Relaxed crystal structures

Ag8Cu8Hg8MnGe7S32 (I-4), relaxed in r2SCAN:
{"group": "I-4", "cell": {"a": 11.27, "c": 21.589}, "sites": [["Ag", "8g", 0.0024, 0.2511, 0.1261], ["Ag", "8g", 0.0021, 0.7481, 0.6263], ["Cu", "8g", 0.0022, 0.2496, 0.8752], ["Cu", "8g", 0.0025, 0.7541, 0.3748], ["Hg", "2a", 0, 0, 0], ["Hg", "2b", 0, 0, 0.5], ["Hg", "4f", 0, 0.5, 0.0028], ["Hg", "8g", 0.2464, 0.7476, 0.2552], ["Mn", "2c", 0, 0.5, 0.25], ["Ge", "2d", 0, 0.5, 0.75], ["Ge", "4e", 0, 0, 0.2494], ["Ge", "8g", 0.2495, 0.7499, 0.0001], ["S", "8g", 0.101, 0.6215, 0.8133], ["S", "8g", 0.1021, 0.6243, 0.3153], ["S", "8g", 0.1038, 0.1211, 0.3122], ["S", "8g", 0.1042, 0.1213, 0.813], ["S", "8g", 0.1283, 0.3534, 0.9378], ["S", "8g", 0.1283, 0.8523, 0.9368], ["S", "8g", 0.1291, 0.351, 0.4356], ["S", "8g", 0.1309, 0.8554, 0.437]]}

Ag8Cu8Hg7MnGe8S32 (I-4), relaxed in r2SCAN:
{"group": "I-4", "cell": {"a": 11.226, "c": 21.634}, "sites": [["Ag", "8g", 0.002, 0.2506, 0.1253], ["Ag", "8g", 0.0027, 0.2461, 0.6235], ["Cu", "8g", 0.0002, 0.2466, 0.3758], ["Cu", "8g", 0.001, 0.7488, 0.8753], ["Hg", "2a", 0, 0, 0], ["Hg", "4f", 0, 0.5, 0.0003], ["Hg", "8g", 0.2493, 0.2494, 0.7503], ["Mn", "2b", 0, 0, 0.5], ["Ge", "2c", 0, 0.5, 0.25], ["Ge", "2d", 0, 0.5, 0.75], ["Ge", "4e", 0, 0, 0.2492], ["Ge", "8g", 0.2481, 0.2481, 0.4993], ["S", "8g", 0.1014, 0.6229, 0.3133], ["S", "8g", 0.1024, 0.1211, 0.8142], ["S", "8g", 0.103, 0.1206, 0.3124], ["S", "8g", 0.104, 0.6201, 0.8134], ["S", "8g", 0.1219, 0.8581, 0.4411], ["S", "8g", 0.1289, 0.3529, 0.4362], ["S", "8g", 0.1293, 0.3538, 0.9365], ["S", "8g", 0.1306, 0.8507, 0.9374]]}

Ag8Cu8Hg8Ge7MoS32 (I-4), relaxed in r2SCAN:
{"group": "I-4", "cell": {"a": 11.289, "c": 21.563}, "sites": [["Ag", "8g", 0.0018, 0.2517, 0.1261], ["Ag", "8g", 0.0028, 0.7487, 0.6255], ["Cu", "8g", 0.0014, 0.2454, 0.876], ["Cu", "8g", 0.0024, 0.7512, 0.3754], ["Hg", "2a", 0, 0, 0], ["Hg", "2b", 0, 0, 0.5], ["Hg", "4f", 0, 0.5, 0.5016], ["Hg", "8g", 0.2484, 0.2514, 0.2522], ["Ge", "2c", 0, 0.5, 0.25], ["Ge", "4e", 0, 0, 0.2503], ["Ge", "8g", 0.2495, 0.2504, 0.5002], ["Mo", "2d", 0, 0.5, 0.75], ["S", "8g", 0.1002, 0.3789, 0.3139], ["S", "8g", 0.1022, 0.3741, 0.8143], ["S", "8g", 0.103, 0.879, 0.8127], ["S", "8g", 0.1041, 0.8796, 0.3132], ["S", "8g", 0.1286, 0.1478, 0.4369], ["S", "8g", 0.1287, 0.6472, 0.4376], ["S", "8g", 0.1289, 0.6482, 0.9359], ["S", "8g", 0.1313, 0.1448, 0.9372]]}

Ag8Cu8Hg7NiGe8S32 (C2), relaxed in r2SCAN:
{"group": "C2", "cell": {"a": 15.781, "b": 21.649, "c": 11.177, "beta": 134.85}, "sites": [["Ag", "4c", 0.004, 0, 0.7552], ["Ag", "4c", 0.0052, 0.4972, 0.7482], ["Ag", "4c", 0.2432, 0.2517, 0.7353], ["Ag", "4c", 0.2496, 0.2498, 0.2525], ["Cu", "4c", 0.0024, 0.7501, 0.2501], ["Cu", "4c", 0.0027, 0.2521, 0.2606], ["Cu", "4c", 0.2446, 0.4979, 0.7465], ["Cu", "4c", 0.2487, 0.4985, 0.2469], ["Hg", "2a", 0, 0.3743, 0], ["Hg", "2a", 0, 0.8747, 0], ["Hg", "2b", 0, 0.8737, 0.5], ["Hg", "4c", 0.2485, 0.1235, 0.4991], ["Hg", "4c", 0.2491, 0.6261, 0.9992], ["Ni", "2b", 0, 0.3824, 0.5], ["Ge", "2a", 0, 0.1252, 0], ["Ge", "2a", 0, 0.6238, 0], ["Ge", "2b", 0, 0.1231, 0.5], ["Ge", "2b", 0, 0.6258, 0.5], ["Ge", "4c", 0.2435, 0.3757, 0.5002], ["Ge", "4c", 0.2475, 0.3726, 0.9943], ["S", "4c", 0.1009, 0.1883, 0.2256], ["S", "4c", 0.1019, 0.6893, 0.723], ["S", "4c", 0.1028, 0.1868, 0.7225], ["S", "4c", 0.105, 0.6872, 0.2246], ["S", "4c", 0.1123, 0.32, 0.4808], ["S", "4c", 0.1202, 0.5604, 0.0149], ["S", "4c", 0.1204, 0.562, 0.5177], ["S", "4c", 0.121, 0.0594, 0.5186], ["S", "4c", 0.1243, 0.0617, 0.0231], ["S", "4c", 0.1282, 0.3099, 0.9809], ["S", "4c", 0.1298, 0.8098, 0.9853], ["S", "4c", 0.1343, 0.812, 0.4809], ["S", "4c", 0.1392, 0.4304, 0.7575], ["S", "4c", 0.145, 0.4381, 0.2754], ["S", "4c", 0.1469, 0.9388, 0.2752], ["S", "4c", 0.1495, 0.9359, 0.7808]]}

Ag8Cu8Hg7CoGe8S32 (I-4), relaxed in r2SCAN:
{"group": "I-4", "cell": {"a": 11.173, "c": 21.714}, "sites": [["Ag", "8g", 0.0032, 0.251, 0.1245], ["Ag", "8g", 0.0045, 0.2448, 0.6237], ["Cu", "8g", 0.0015, 0.7483, 0.8761], ["Cu", "8g", 0.0013, 0.7561, 0.3761], ["Hg", "2a", 0, 0, 0], ["Hg", "4f", 0, 0.5, 0.0007], ["Hg", "8g", 0.2486, 0.2488, 0.7508], ["Co", "2b", 0, 0, 0.5], ["Ge", "2c", 0, 0.5, 0.25], ["Ge", "2d", 0, 0.5, 0.75], ["Ge", "4e", 0, 0, 0.2483], ["Ge", "8g", 0.2445, 0.2445, 0.499], ["S", "8g", 0.1013, 0.6238, 0.3133], ["S", "8g", 0.103, 0.1202, 0.3117], ["S", "8g", 0.1025, 0.1211, 0.8152], ["S", "8g", 0.1043, 0.6203, 0.8134], ["S", "8g", 0.1156, 0.8652, 0.4428], ["S", "8g", 0.128, 0.352, 0.4357], ["S", "8g", 0.1302, 0.3552, 0.9365], ["S", "8g", 0.1328, 0.8481, 0.9381]]}

Ag8Cu8Hg8CrGe7S32 (I-4), relaxed in r2SCAN:
{"group": "I-4", "cell": {"a": 11.263, "c": 21.545}, "sites": [["Ag", "8g", 0.0011, 0.2517, 0.6259], ["Ag", "8g", 0.0041, 0.7474, 0.1263], ["Cu", "8g", 0.0021, 0.2477, 0.3746], ["Cu", "8g", 0.0023, 0.751, 0.875], ["Hg", "2a", 0, 0, 0], ["Hg", "2b", 0, 0, 0.5], ["Hg", "4f", 0, 0.5, 0.0018], ["Hg", "8g", 0.2483, 0.2517, 0.2529], ["Cr", "2c", 0, 0.5, 0.25], ["Ge", "2d", 0, 0.5, 0.75], ["Ge", "4e", 0, 0, 0.2496], ["Ge", "8g", 0.2495, 0.2501, 0.0001], ["S", "8g", 0.0985, 0.3783, 0.3125], ["S", "8g", 0.1012, 0.3781, 0.8133], ["S", "8g", 0.1033, 0.879, 0.3127], ["S", "8g", 0.1046, 0.8797, 0.8131], ["S", "8g", 0.1285, 0.647, 0.9375], ["S", "8g", 0.1288, 0.1474, 0.9366], ["S", "8g", 0.1293, 0.6481, 0.4358], ["S", "8g", 0.1303, 0.146, 0.4368]]}

Ag8Cu8Hg8FeGe7S32 (I-4), relaxed in r2SCAN:
{"group": "I-4", "cell": {"a": 11.261, "c": 21.581}, "sites": [["Ag", "8g", 0.0012, 0.2517, 0.626], ["Ag", "8g", 0.0028, 0.7477, 0.1265], ["Cu", "8g", 0.0018, 0.2471, 0.3746], ["Cu", "8g", 0.0019, 0.7508, 0.8751], ["Hg", "2a", 0, 0, 0], ["Hg", "2b", 0, 0, 0.5], ["Hg", "4f", 0, 0.5, 0.0022], ["Hg", "8g", 0.2466, 0.253, 0.2544], ["Fe", "2c", 0, 0.5, 0.25], ["Ge", "2d", 0, 0.5, 0.75], ["Ge", "4e", 0, 0, 0.2495], ["Ge", "8g", 0.2495, 0.2502, 0.0001], ["S", "8g", 0.1003, 0.377, 0.3138], ["S", "8g", 0.1013, 0.3782, 0.8132], ["S", "8g", 0.1037, 0.8791, 0.3125], ["S", "8g", 0.1043, 0.879, 0.813], ["S", "8g", 0.1284, 0.6469, 0.9375], ["S", "8g", 0.1287, 0.1474, 0.9367], ["S", "8g", 0.129, 0.6484, 0.4357], ["S", "8g", 0.1304, 0.1453, 0.437]]}

Ag8Cu8Hg8Ge7VS32 (I-4), relaxed in r2SCAN:
{"group": "I-4", "cell": {"a": 11.269, "c": 21.558}, "sites": [["Ag", "8g", 0.0016, 0.2513, 0.1262], ["Ag", "8g", 0.0036, 0.7471, 0.626], ["Cu", "8g", 0.0015, 0.2466, 0.8748], ["Cu", "8g", 0.0022, 0.7512, 0.3753], ["Hg", "2a", 0, 0, 0], ["Hg", "2b", 0, 0, 0.5], ["Hg", "4f", 0, 0.5, 0.5013], ["Hg", "8g", 0.2489, 0.2496, 0.7529], ["Ge", "2c", 0, 0.5, 0.25], ["Ge", "4e", 0, 0, 0.2506], ["Ge", "8g", 0.2495, 0.7496, 0.9998], ["V", "2d", 0, 0.5, 0.75], ["S", "8g", 0.0998, 0.3767, 0.8121], ["S", "8g", 0.1007, 0.3784, 0.3135], ["S", "8g", 0.103, 0.8787, 0.8124], ["S", "8g", 0.1043, 0.8799, 0.3135], ["S", "8g", 0.1291, 0.1476, 0.4367], ["S", "8g", 0.1288, 0.6471, 0.4374], ["S", "8g", 0.1288, 0.648, 0.936], ["S", "8g", 0.1307, 0.1455, 0.9369]]}
